Relaxed structures from a DFT study of these cases:
- a 2-atom Ni cluster on Ta(110)
- a single Ni adatom on Ta(110)
- a 3-atom Ni cluster on Ta(110)
- a 4-atom Ni cluster on Ta(110)
- a 5-atom Ni cluster on Ta(110)
- a 6-atom Ni cluster on Ta(110)

They can include metastable forms and reference structures, such as a clean host or a free molecule. Learned potentials proposed many of the starting structures, and made any amorphous part.

A slab (NiTa96), relaxed in r2SCAN+rVV10 with the first 48 atoms held:
97
Lattice="11.4114 -8.0691 0 7.6076 10.7588 0 0 0 25.5" pbc="T T F"
Ta 7.608 -5.379 2
Ta 10.46 -5.379 2
Ta 3.804 -2.69 2
Ta 6.657 -2.69 2
Ta 9.51 -2.69 2
Ta 12.362 -2.69 2
Ta 0 0 2
Ta 2.853 0 2
Ta 5.706 0 2
Ta 8.559 0 2
Ta 11.411 0 2
Ta 14.264 0 2
Ta 1.902 2.69 2
Ta 4.755 2.69 2
Ta 7.608 2.69 2
Ta 10.46 2.69 2
Ta 13.313 2.69 2
Ta 16.166 2.69 2
Ta 3.804 5.379 2
Ta 6.657 5.379 2
Ta 9.51 5.379 2
Ta 12.362 5.379 2
Ta 5.706 8.069 2
Ta 8.559 8.069 2
Ta 9.51 -6.724 4.329
Ta 5.706 -4.035 4.329
Ta 8.559 -4.035 4.329
Ta 11.411 -4.035 4.329
Ta 1.902 -1.345 4.329
Ta 4.755 -1.345 4.329
Ta 7.608 -1.345 4.329
Ta 10.46 -1.345 4.329
Ta 13.313 -1.345 4.329
Ta 0.951 1.345 4.329
Ta 3.804 1.345 4.329
Ta 6.657 1.345 4.329
Ta 9.51 1.345 4.329
Ta 12.362 1.345 4.329
Ta 15.215 1.345 4.329
Ta 2.853 4.035 4.329
Ta 5.706 4.035 4.329
Ta 8.559 4.035 4.329
Ta 11.411 4.035 4.329
Ta 14.264 4.035 4.329
Ta 4.755 6.724 4.329
Ta 7.608 6.724 4.329
Ta 10.46 6.724 4.329
Ta 6.657 9.414 4.329
Ta 7.609 -5.381 6.641
Ta 10.46 -5.379 6.637
Ta 3.802 -2.689 6.641
Ta 6.657 -2.69 6.641
Ta 9.512 -2.691 6.641
Ta 12.364 -2.687 6.647
Ta 0 -0.001 6.641
Ta 2.853 0 6.637
Ta 5.704 0.002 6.64
Ta 8.546 -0.017 6.613
Ta 1.903 2.69 6.641
Ta 4.757 2.693 6.647
Ta 10.461 2.69 6.631
Ta 16.164 2.687 6.647
Ta 3.806 5.382 6.647
Ta 12.375 5.397 6.613
Ta 5.704 8.066 6.647
Ta 8.557 8.066 6.647
Ta 11.409 0.003 6.655
Ta 14.26 0.003 6.65
Ta 7.612 2.689 6.655
Ta 13.309 2.691 6.655
Ta 6.661 5.377 6.651
Ta 9.512 5.376 6.656
Ta 9.513 -6.721 8.872
Ta 8.561 -4.037 8.869
Ta 11.41 -4.038 8.872
Ta 10.477 -1.367 8.887
Ta 1.904 -1.341 8.872
Ta 4.752 -1.343 8.869
Ta 7.61 -1.342 8.87
Ta 13.322 -1.338 8.884
Ta 0.951 1.345 8.874
Ta 3.801 1.342 8.872
Ta 9.476 1.297 8.867
Ta 15.212 1.334 8.884
Ta 6.63 1.353 8.887
Ta 12.314 1.379 8.931
Ta 2.851 4.032 8.867
Ta 5.709 4.045 8.884
Ta 8.607 4.001 8.931
Ta 14.291 4.027 8.888
Ta 11.445 4.082 8.867
Ta 4.755 6.724 8.884
Ta 7.599 6.718 8.884
Ta 10.444 6.747 8.888
Ta 13.311 6.721 8.87
Ta 6.659 9.417 8.867
Ni 10.461 2.689 10.593

A slab (NiTa96), relaxed in RPBE with the first 48 atoms held:
97
Lattice="11.5673 -8.1793 0 7.7115 10.9058 0 0 0 25.8483" pbc="T T F"
Ta 7.712 -5.453 2.027
Ta 10.603 -5.452 2.027
Ta 3.856 -2.727 2.027
Ta 6.748 -2.727 2.027
Ta 9.64 -2.727 2.027
Ta 12.531 -2.727 2.027
Ta 0 0 2.027
Ta 2.892 0 2.027
Ta 5.784 0 2.027
Ta 8.676 0 2.027
Ta 11.567 0 2.027
Ta 14.459 0 2.027
Ta 1.928 2.727 2.027
Ta 4.82 2.727 2.027
Ta 7.712 2.727 2.027
Ta 10.603 2.727 2.027
Ta 13.495 2.727 2.027
Ta 16.387 2.727 2.027
Ta 3.856 5.452 2.027
Ta 6.748 5.452 2.027
Ta 9.64 5.452 2.027
Ta 12.531 5.452 2.027
Ta 5.784 8.179 2.027
Ta 8.676 8.179 2.027
Ta 9.64 -6.816 4.388
Ta 5.784 -4.09 4.388
Ta 8.676 -4.09 4.388
Ta 11.567 -4.09 4.388
Ta 1.928 -1.363 4.388
Ta 4.82 -1.363 4.388
Ta 7.712 -1.363 4.388
Ta 10.603 -1.363 4.388
Ta 13.495 -1.363 4.388
Ta 0.964 1.363 4.388
Ta 3.856 1.363 4.388
Ta 6.748 1.363 4.388
Ta 9.64 1.363 4.388
Ta 12.531 1.363 4.388
Ta 15.423 1.363 4.388
Ta 2.892 4.09 4.388
Ta 5.784 4.09 4.388
Ta 8.676 4.09 4.388
Ta 11.567 4.09 4.388
Ta 14.459 4.09 4.388
Ta 4.82 6.816 4.388
Ta 7.712 6.816 4.388
Ta 10.603 6.816 4.388
Ta 6.748 9.542 4.388
Ta 7.714 -5.454 6.734
Ta 10.604 -5.453 6.731
Ta 3.854 -2.725 6.734
Ta 6.748 -2.727 6.733
Ta 9.642 -2.728 6.734
Ta 12.533 -2.723 6.74
Ta -0.001 -0.001 6.734
Ta 2.892 0 6.731
Ta 5.782 0.001 6.733
Ta 8.663 -0.018 6.705
Ta 11.565 0.005 6.749
Ta 14.455 0.003 6.742
Ta 1.929 2.728 6.734
Ta 4.822 2.729 6.74
Ta 7.717 2.726 6.749
Ta 10.604 2.727 6.726
Ta 13.49 2.727 6.749
Ta 16.384 2.724 6.74
Ta 9.642 5.448 6.749
Ta 3.857 5.455 6.739
Ta 6.751 5.45 6.742
Ta 12.544 5.471 6.705
Ta 5.782 8.177 6.739
Ta 8.674 8.176 6.74
Ta 9.643 -6.814 8.986
Ta 8.679 -4.092 8.984
Ta 11.567 -4.093 8.986
Ta 1.929 -1.36 8.986
Ta 4.816 -1.361 8.984
Ta 7.714 -1.36 8.982
Ta 10.618 -1.384 8.998
Ta 13.502 -1.354 8.994
Ta 9.607 1.317 8.989
Ta 0.964 1.363 8.987
Ta 3.853 1.361 8.986
Ta 6.723 1.37 8.998
Ta 12.482 1.398 9.05
Ta 15.417 1.353 8.994
Ta 2.89 4.088 8.982
Ta 5.79 4.099 8.994
Ta 8.724 4.055 9.05
Ta 11.6 4.136 8.989
Ta 14.484 4.083 8.998
Ta 4.82 6.816 8.997
Ta 7.705 6.807 8.994
Ta 10.589 6.837 8.998
Ta 13.493 6.813 8.982
Ta 6.749 9.544 8.982
Ni 10.604 2.726 10.769

A slab (Ni2Ta96), relaxed in r2SCAN+rVV10 with the first 48 atoms held:
98
Lattice="11.4114 -8.0691 0 7.6076 10.7588 0 0 0 25.5" pbc="T T F"
Ta 7.608 -5.379 2
Ta 10.46 -5.379 2
Ta 3.804 -2.69 2
Ta 6.657 -2.69 2
Ta 9.51 -2.69 2
Ta 12.362 -2.69 2
Ta 0 0 2
Ta 2.853 0 2
Ta 5.706 0 2
Ta 8.559 0 2
Ta 11.411 0 2
Ta 14.264 0 2
Ta 1.902 2.69 2
Ta 4.755 2.69 2
Ta 7.608 2.69 2
Ta 10.46 2.69 2
Ta 13.313 2.69 2
Ta 16.166 2.69 2
Ta 3.804 5.379 2
Ta 6.657 5.379 2
Ta 9.51 5.379 2
Ta 12.362 5.379 2
Ta 5.706 8.069 2
Ta 8.559 8.069 2
Ta 9.51 -6.724 4.329
Ta 5.706 -4.035 4.329
Ta 8.559 -4.035 4.329
Ta 11.411 -4.035 4.329
Ta 1.902 -1.345 4.329
Ta 4.755 -1.345 4.329
Ta 7.608 -1.345 4.329
Ta 10.46 -1.345 4.329
Ta 13.313 -1.345 4.329
Ta 0.951 1.345 4.329
Ta 3.804 1.345 4.329
Ta 6.657 1.345 4.329
Ta 9.51 1.345 4.329
Ta 12.362 1.345 4.329
Ta 15.215 1.345 4.329
Ta 2.853 4.035 4.329
Ta 5.706 4.035 4.329
Ta 8.559 4.035 4.329
Ta 11.411 4.035 4.329
Ta 14.264 4.035 4.329
Ta 4.755 6.724 4.329
Ta 7.608 6.724 4.329
Ta 10.46 6.724 4.329
Ta 6.657 9.414 4.329
Ta 7.609 -5.382 6.639
Ta 10.464 -5.382 6.637
Ta 3.801 -2.687 6.637
Ta 6.655 -2.688 6.639
Ta 9.498 -2.709 6.615
Ta -0.001 -0.001 6.638
Ta 2.854 0.001 6.638
Ta 5.706 0.006 6.646
Ta 8.547 -0.017 6.629
Ta 11.409 0.002 6.638
Ta 1.905 2.694 6.649
Ta 10.463 2.689 6.637
Ta 13.324 2.707 6.63
Ta 16.166 2.684 6.646
Ta 12.374 5.4 6.615
Ta 8.556 8.065 6.649
Ta 12.363 -2.683 6.663
Ta 15.213 -2.685 6.654
Ta 14.257 0.002 6.666
Ta 4.758 2.697 6.653
Ta 7.614 2.688 6.665
Ta 6.658 5.376 6.655
Ta 9.509 5.373 6.663
Ta 5.702 8.062 6.653
Ta 9.512 -6.725 8.871
Ta 11.429 -4.062 8.89
Ta 5.703 -4.031 8.871
Ta 8.562 -4.037 8.871
Ta 10.439 -1.409 8.875
Ta 1.906 -1.343 8.876
Ta 4.753 -1.345 8.872
Ta 7.583 -1.339 8.888
Ta 0.948 1.343 8.876
Ta 3.796 1.339 8.868
Ta 9.499 1.287 8.904
Ta 15.236 1.324 8.899
Ta 6.633 1.367 8.9
Ta 12.37 1.404 8.906
Ta 2.858 4.044 8.885
Ta 5.709 4.048 8.895
Ta 14.291 4.029 8.888
Ta 11.434 4.099 8.873
Ta 4.747 6.712 8.894
Ta 7.601 6.718 8.886
Ta 10.444 6.751 8.891
Ta 6.665 9.419 8.868
Ta 13.271 -1.31 8.953
Ta 8.601 4.001 8.955
Ni 11.245 0.113 10.616
Ni 10.577 2.614 10.618

A slab (Ni2Ta96), relaxed in r2SCAN+rVV10 with the first 48 atoms held:
98
Lattice="11.4114 -8.0691 0 7.6076 10.7588 0 0 0 25.5" pbc="T T F"
Ta 7.608 -5.379 2
Ta 10.46 -5.379 2
Ta 3.804 -2.69 2
Ta 6.657 -2.69 2
Ta 9.51 -2.69 2
Ta 12.362 -2.69 2
Ta 0 0 2
Ta 2.853 0 2
Ta 5.706 0 2
Ta 8.559 0 2
Ta 11.411 0 2
Ta 14.264 0 2
Ta 1.902 2.69 2
Ta 4.755 2.69 2
Ta 7.608 2.69 2
Ta 10.46 2.69 2
Ta 13.313 2.69 2
Ta 16.166 2.69 2
Ta 3.804 5.379 2
Ta 6.657 5.379 2
Ta 9.51 5.379 2
Ta 12.362 5.379 2
Ta 5.706 8.069 2
Ta 8.559 8.069 2
Ta 9.51 -6.724 4.329
Ta 5.706 -4.035 4.329
Ta 8.559 -4.035 4.329
Ta 11.411 -4.035 4.329
Ta 1.902 -1.345 4.329
Ta 4.755 -1.345 4.329
Ta 7.608 -1.345 4.329
Ta 10.46 -1.345 4.329
Ta 13.313 -1.345 4.329
Ta 0.951 1.345 4.329
Ta 3.804 1.345 4.329
Ta 6.657 1.345 4.329
Ta 9.51 1.345 4.329
Ta 12.362 1.345 4.329
Ta 15.215 1.345 4.329
Ta 2.853 4.035 4.329
Ta 5.706 4.035 4.329
Ta 8.559 4.035 4.329
Ta 11.411 4.035 4.329
Ta 14.264 4.035 4.329
Ta 4.755 6.724 4.329
Ta 7.608 6.724 4.329
Ta 10.46 6.724 4.329
Ta 6.657 9.414 4.329
Ta 10.455 -5.381 6.645
Ta 13.311 -5.379 6.639
Ta 6.653 -2.694 6.649
Ta 9.509 -2.69 6.638
Ta 12.359 -2.688 6.636
Ta 15.201 -2.707 6.615
Ta 0.013 0.016 6.629
Ta 2.868 0.017 6.615
Ta 5.709 -0.002 6.637
Ta 8.559 0.001 6.638
Ta 11.415 0.004 6.649
Ta 4.758 2.689 6.638
Ta 7.614 2.692 6.646
Ta 6.644 5.364 6.629
Ta 5.708 8.068 6.638
Ta 8.557 8.071 6.638
Ta 14.271 0.002 6.663
Ta 10.466 2.695 6.653
Ta 13.318 2.689 6.654
Ta 16.171 2.684 6.665
Ta 9.505 5.385 6.665
Ta 12.358 5.379 6.654
Ta 15.21 5.374 6.653
Ta 11.405 8.066 6.663
Ta 12.347 -6.704 8.888
Ta 8.561 -4.024 8.869
Ta 11.411 -4.032 8.871
Ta 14.261 -4.032 8.871
Ta 4.785 -1.352 8.89
Ta 16.113 -1.388 8.876
Ta 1.955 -1.301 8.875
Ta 7.608 -1.342 8.876
Ta 10.459 -1.348 8.876
Ta 13.283 -1.338 8.89
Ta 3.807 1.344 8.871
Ta 6.658 1.343 8.871
Ta 9.507 1.335 8.868
Ta 12.369 1.354 8.885
Ta 5.719 4.012 8.888
Ta 8.587 4.021 8.899
Ta 11.422 4.045 8.894
Ta 14.255 4.022 8.894
Ta 17.089 4.049 8.899
Ta 7.555 6.696 8.906
Ta 13.308 6.715 8.884
Ta 6.709 9.446 8.906
Ta 15.264 1.315 8.953
Ta 10.413 6.753 8.954
Ni 5.853 7.962 10.618
Ni 8.431 8.166 10.62

A slab (Ni2Ta96), relaxed in RPBE with the first 48 atoms held:
98
Lattice="11.5673 -8.1793 0 7.7115 10.9058 0 0 0 25.8483" pbc="T T F"
Ta 7.712 -5.453 2.027
Ta 10.603 -5.452 2.027
Ta 3.856 -2.727 2.027
Ta 6.748 -2.727 2.027
Ta 9.64 -2.727 2.027
Ta 12.531 -2.727 2.027
Ta 0 0 2.027
Ta 2.892 0 2.027
Ta 5.784 0 2.027
Ta 8.676 0 2.027
Ta 11.567 0 2.027
Ta 14.459 0 2.027
Ta 1.928 2.727 2.027
Ta 4.82 2.727 2.027
Ta 7.712 2.727 2.027
Ta 10.603 2.727 2.027
Ta 13.495 2.727 2.027
Ta 16.387 2.727 2.027
Ta 3.856 5.452 2.027
Ta 6.748 5.452 2.027
Ta 9.64 5.452 2.027
Ta 12.531 5.452 2.027
Ta 5.784 8.179 2.027
Ta 8.676 8.179 2.027
Ta 9.64 -6.816 4.388
Ta 5.784 -4.09 4.388
Ta 8.676 -4.09 4.388
Ta 11.567 -4.09 4.388
Ta 1.928 -1.363 4.388
Ta 4.82 -1.363 4.388
Ta 7.712 -1.363 4.388
Ta 10.603 -1.363 4.388
Ta 13.495 -1.363 4.388
Ta 0.964 1.363 4.388
Ta 3.856 1.363 4.388
Ta 6.748 1.363 4.388
Ta 9.64 1.363 4.388
Ta 12.531 1.363 4.388
Ta 15.423 1.363 4.388
Ta 2.892 4.09 4.388
Ta 5.784 4.09 4.388
Ta 8.676 4.09 4.388
Ta 11.567 4.09 4.388
Ta 14.459 4.09 4.388
Ta 4.82 6.816 4.388
Ta 7.712 6.816 4.388
Ta 10.603 6.816 4.388
Ta 6.748 9.542 4.388
Ta 10.598 -5.455 6.737
Ta 13.493 -5.451 6.729
Ta 6.744 -2.731 6.74
Ta 9.638 -2.727 6.73
Ta 12.527 -2.724 6.728
Ta 15.408 -2.744 6.705
Ta 0.013 0.015 6.718
Ta 2.908 0.018 6.705
Ta 5.788 -0.002 6.728
Ta 8.677 0.001 6.73
Ta 11.572 0.005 6.74
Ta 4.823 2.725 6.729
Ta 7.717 2.728 6.737
Ta 10.609 2.732 6.744
Ta 13.5 2.726 6.744
Ta 6.734 5.437 6.718
Ta 15.418 5.447 6.744
Ta 12.527 5.453 6.745
Ta 5.787 8.178 6.732
Ta 8.672 8.181 6.732
Ta 14.467 0.002 6.755
Ta 16.392 2.719 6.756
Ta 9.634 5.46 6.756
Ta 11.559 8.177 6.755
Ta 12.518 -6.796 8.994
Ta 8.677 -4.081 8.98
Ta 11.565 -4.086 8.982
Ta 14.455 -4.087 8.981
Ta 4.848 -1.369 8.998
Ta 7.713 -1.362 8.987
Ta 10.602 -1.365 8.987
Ta 13.467 -1.357 8.998
Ta 16.334 -1.407 8.994
Ta 1.982 -1.319 8.994
Ta 3.86 1.361 8.98
Ta 6.75 1.36 8.982
Ta 9.638 1.354 8.98
Ta 12.541 1.373 8.993
Ta 5.797 4.069 8.994
Ta 8.7 4.079 9.006
Ta 11.576 4.104 9.002
Ta 14.451 4.075 9.002
Ta 17.327 4.1 9.006
Ta 7.653 6.787 9.03
Ta 13.486 6.806 8.993
Ta 6.806 9.572 9.031
Ta 15.478 1.332 9.065
Ta 10.548 6.847 9.066
Ni 5.919 8.078 10.786
Ni 8.546 8.277 10.786

A slab (Ni3Ta96), relaxed in r2SCAN+rVV10 with the first 48 atoms held:
99
Lattice="11.4114 -8.0691 0 7.6076 10.7588 0 0 0 25.5" pbc="T T F"
Ta 7.608 -5.379 2
Ta 10.46 -5.379 2
Ta 3.804 -2.69 2
Ta 6.657 -2.69 2
Ta 9.51 -2.69 2
Ta 12.362 -2.69 2
Ta 0 0 2
Ta 2.853 0 2
Ta 5.706 0 2
Ta 8.559 0 2
Ta 11.411 0 2
Ta 14.264 0 2
Ta 1.902 2.69 2
Ta 4.755 2.69 2
Ta 7.608 2.69 2
Ta 10.46 2.69 2
Ta 13.313 2.69 2
Ta 16.166 2.69 2
Ta 3.804 5.379 2
Ta 6.657 5.379 2
Ta 9.51 5.379 2
Ta 12.362 5.379 2
Ta 5.706 8.069 2
Ta 8.559 8.069 2
Ta 9.51 -6.724 4.329
Ta 5.706 -4.035 4.329
Ta 8.559 -4.035 4.329
Ta 11.411 -4.035 4.329
Ta 1.902 -1.345 4.329
Ta 4.755 -1.345 4.329
Ta 7.608 -1.345 4.329
Ta 10.46 -1.345 4.329
Ta 13.313 -1.345 4.329
Ta 0.951 1.345 4.329
Ta 3.804 1.345 4.329
Ta 6.657 1.345 4.329
Ta 9.51 1.345 4.329
Ta 12.362 1.345 4.329
Ta 15.215 1.345 4.329
Ta 2.853 4.035 4.329
Ta 5.706 4.035 4.329
Ta 8.559 4.035 4.329
Ta 11.411 4.035 4.329
Ta 14.264 4.035 4.329
Ta 4.755 6.724 4.329
Ta 7.608 6.724 4.329
Ta 10.46 6.724 4.329
Ta 6.657 9.414 4.329
Ta 10.463 -5.381 6.634
Ta 3.812 -2.674 6.614
Ta 6.657 -2.69 6.637
Ta 9.502 -2.705 6.614
Ta 2.851 0.002 6.634
Ta 5.704 0.006 6.641
Ta 8.544 -0.021 6.621
Ta 11.411 0.005 6.644
Ta 1.905 2.694 6.642
Ta 4.755 2.7 6.647
Ta 7.601 2.672 6.636
Ta 10.461 2.69 6.636
Ta 13.32 2.707 6.637
Ta 16.166 2.68 6.648
Ta 9.51 5.375 6.644
Ta 12.377 5.4 6.621
Ta 15.217 5.374 6.641
Ta 7.605 10.754 6.642
Ta 12.365 -2.682 6.663
Ta 15.216 -2.681 6.654
Ta 14.26 0.003 6.669
Ta 6.661 5.377 6.669
Ta 5.705 8.061 6.654
Ta 8.556 8.062 6.663
Ta 9.519 -6.719 8.862
Ta 11.423 -4.06 8.891
Ta 5.726 -4.038 8.886
Ta 8.56 -4.03 8.867
Ta 14.264 -4.025 8.876
Ta 10.449 -1.405 8.883
Ta 1.891 -1.319 8.892
Ta 4.753 -1.349 8.867
Ta 7.588 -1.341 8.886
Ta 13.277 -1.317 8.948
Ta 0.951 1.345 8.875
Ta 3.794 1.34 8.862
Ta 9.498 1.272 8.898
Ta 15.235 1.324 8.908
Ta 6.631 1.367 8.895
Ta 12.377 1.398 8.925
Ta 8.542 3.982 8.923
Ta 14.29 4.013 8.896
Ta 5.684 4.055 8.908
Ta 11.423 4.109 8.898
Ta 4.756 6.724 8.893
Ta 7.645 6.696 8.95
Ta 10.472 6.785 8.882
Ta 6.657 9.404 8.876
Ni 11.169 0.187 10.636
Ni 10.456 2.695 10.641
Ni 9.746 5.195 10.635

A slab (Ni3Ta96), relaxed in RPBE with the first 48 atoms held:
99
Lattice="11.5673 -8.1793 0 7.7115 10.9058 0 0 0 25.8483" pbc="T T F"
Ta 7.712 -5.453 2.027
Ta 10.603 -5.452 2.027
Ta 3.856 -2.727 2.027
Ta 6.748 -2.727 2.027
Ta 9.64 -2.727 2.027
Ta 12.531 -2.727 2.027
Ta 0 0 2.027
Ta 2.892 0 2.027
Ta 5.784 0 2.027
Ta 8.676 0 2.027
Ta 11.567 0 2.027
Ta 14.459 0 2.027
Ta 1.928 2.727 2.027
Ta 4.82 2.727 2.027
Ta 7.712 2.727 2.027
Ta 10.603 2.727 2.027
Ta 13.495 2.727 2.027
Ta 16.387 2.727 2.027
Ta 3.856 5.452 2.027
Ta 6.748 5.452 2.027
Ta 9.64 5.452 2.027
Ta 12.531 5.452 2.027
Ta 5.784 8.179 2.027
Ta 8.676 8.179 2.027
Ta 9.64 -6.816 4.388
Ta 5.784 -4.09 4.388
Ta 8.676 -4.09 4.388
Ta 11.567 -4.09 4.388
Ta 1.928 -1.363 4.388
Ta 4.82 -1.363 4.388
Ta 7.712 -1.363 4.388
Ta 10.603 -1.363 4.388
Ta 13.495 -1.363 4.388
Ta 0.964 1.363 4.388
Ta 3.856 1.363 4.388
Ta 6.748 1.363 4.388
Ta 9.64 1.363 4.388
Ta 12.531 1.363 4.388
Ta 15.423 1.363 4.388
Ta 2.892 4.09 4.388
Ta 5.784 4.09 4.388
Ta 8.676 4.09 4.388
Ta 11.567 4.09 4.388
Ta 14.459 4.09 4.388
Ta 4.82 6.816 4.388
Ta 7.712 6.816 4.388
Ta 10.603 6.816 4.388
Ta 6.748 9.542 4.388
Ta 10.606 -5.456 6.728
Ta 3.864 -2.709 6.705
Ta 6.748 -2.727 6.729
Ta 9.631 -2.744 6.706
Ta 15.424 -2.719 6.746
Ta 2.89 0.003 6.727
Ta 5.782 0.005 6.733
Ta 8.662 -0.021 6.713
Ta 11.566 0.005 6.739
Ta 1.93 2.731 6.736
Ta 4.82 2.735 6.74
Ta 7.705 2.709 6.727
Ta 10.604 2.727 6.733
Ta 13.501 2.744 6.727
Ta 16.387 2.717 6.74
Ta 9.64 5.448 6.739
Ta 15.425 5.448 6.733
Ta 12.545 5.474 6.714
Ta 5.783 8.172 6.746
Ta 7.709 10.901 6.736
Ta 12.533 -2.718 6.756
Ta 14.453 0.002 6.761
Ta 6.754 5.45 6.761
Ta 8.674 8.171 6.756
Ta 9.649 -6.813 8.977
Ta 5.802 -4.092 8.995
Ta 8.679 -4.087 8.98
Ta 11.579 -4.114 9.001
Ta 14.458 -4.077 8.988
Ta 4.817 -1.366 8.979
Ta 7.694 -1.361 8.994
Ta 10.591 -1.424 9.002
Ta 1.916 -1.338 9.001
Ta 9.633 1.286 9.025
Ta 15.438 1.344 9.015
Ta 0.964 1.363 8.988
Ta 3.847 1.36 8.977
Ta 6.728 1.383 9.002
Ta 12.543 1.423 9.047
Ta 8.664 4.03 9.047
Ta 5.768 4.109 9.015
Ta 14.479 4.07 9.002
Ta 11.574 4.167 9.025
Ta 4.82 6.816 9.002
Ta 10.616 6.877 9.002
Ta 6.749 9.53 8.988
Ta 13.456 -1.33 9.06
Ta 7.752 6.783 9.06
Ni 11.341 0.173 10.805
Ni 10.599 2.73 10.818
Ni 9.861 5.283 10.804

A slab (Ni4Ta96), relaxed in r2SCAN+rVV10 with the first 48 atoms held:
100
Lattice="11.4114 -8.0691 0 7.6076 10.7588 0 0 0 25.5" pbc="T T F"
Ta 7.608 -5.379 2
Ta 10.46 -5.379 2
Ta 3.804 -2.69 2
Ta 6.657 -2.69 2
Ta 9.51 -2.69 2
Ta 12.362 -2.69 2
Ta 0 0 2
Ta 2.853 0 2
Ta 5.706 0 2
Ta 8.559 0 2
Ta 11.411 0 2
Ta 14.264 0 2
Ta 1.902 2.69 2
Ta 4.755 2.69 2
Ta 7.608 2.69 2
Ta 10.46 2.69 2
Ta 13.313 2.69 2
Ta 16.166 2.69 2
Ta 3.804 5.379 2
Ta 6.657 5.379 2
Ta 9.51 5.379 2
Ta 12.362 5.379 2
Ta 5.706 8.069 2
Ta 8.559 8.069 2
Ta 9.51 -6.724 4.329
Ta 5.706 -4.035 4.329
Ta 8.559 -4.035 4.329
Ta 11.411 -4.035 4.329
Ta 1.902 -1.345 4.329
Ta 4.755 -1.345 4.329
Ta 7.608 -1.345 4.329
Ta 10.46 -1.345 4.329
Ta 13.313 -1.345 4.329
Ta 0.951 1.345 4.329
Ta 3.804 1.345 4.329
Ta 6.657 1.345 4.329
Ta 9.51 1.345 4.329
Ta 12.362 1.345 4.329
Ta 15.215 1.345 4.329
Ta 2.853 4.035 4.329
Ta 5.706 4.035 4.329
Ta 8.559 4.035 4.329
Ta 11.411 4.035 4.329
Ta 14.264 4.035 4.329
Ta 4.755 6.724 4.329
Ta 7.608 6.724 4.329
Ta 10.46 6.724 4.329
Ta 6.657 9.414 4.329
Ta 10.455 -5.38 6.642
Ta 13.304 -5.39 6.618
Ta 3.816 -2.671 6.617
Ta 6.666 -2.679 6.618
Ta 9.515 -2.689 6.642
Ta 2.849 0.001 6.642
Ta 5.71 0 6.642
Ta 8.57 0.001 6.648
Ta 4.743 2.67 6.617
Ta 7.592 2.671 6.632
Ta 10.447 2.674 6.64
Ta 19.008 2.689 6.647
Ta 3.811 5.382 6.649
Ta 6.661 5.382 6.645
Ta 9.505 5.377 6.645
Ta 12.355 5.377 6.65
Ta 5.72 8.085 6.639
Ta 8.575 8.088 6.632
Ta 12.37 -2.686 6.661
Ta 11.424 0.001 6.651
Ta 14.273 0 6.673
Ta 13.305 2.69 6.673
Ta 16.154 2.689 6.651
Ta 15.208 5.375 6.661
Ta 12.367 -6.71 8.864
Ta 14.219 -4.065 8.896
Ta 5.75 -4.005 8.897
Ta 8.582 -4.039 8.894
Ta 11.389 -4.029 8.894
Ta 7.603 -1.359 8.863
Ta 13.368 -1.382 8.948
Ta 1.874 -1.323 8.898
Ta 4.738 -1.332 8.885
Ta 10.475 -1.345 8.872
Ta 3.82 1.332 8.885
Ta 6.685 1.323 8.897
Ta 9.54 1.334 8.908
Ta 12.38 1.315 8.911
Ta 15.197 1.375 8.911
Ta 18.038 1.357 8.907
Ta 5.64 3.998 8.9
Ta 8.49 3.998 8.925
Ta 11.354 4 8.927
Ta 17.102 4.035 8.872
Ta 14.213 4.07 8.947
Ta 4.812 6.759 8.926
Ta 7.675 6.762 8.925
Ta 10.525 6.761 8.9
Ni 4.115 5.207 10.638
Ni 12.046 5.557 10.639
Ni 6.756 5.317 10.654
Ni 9.395 5.449 10.655
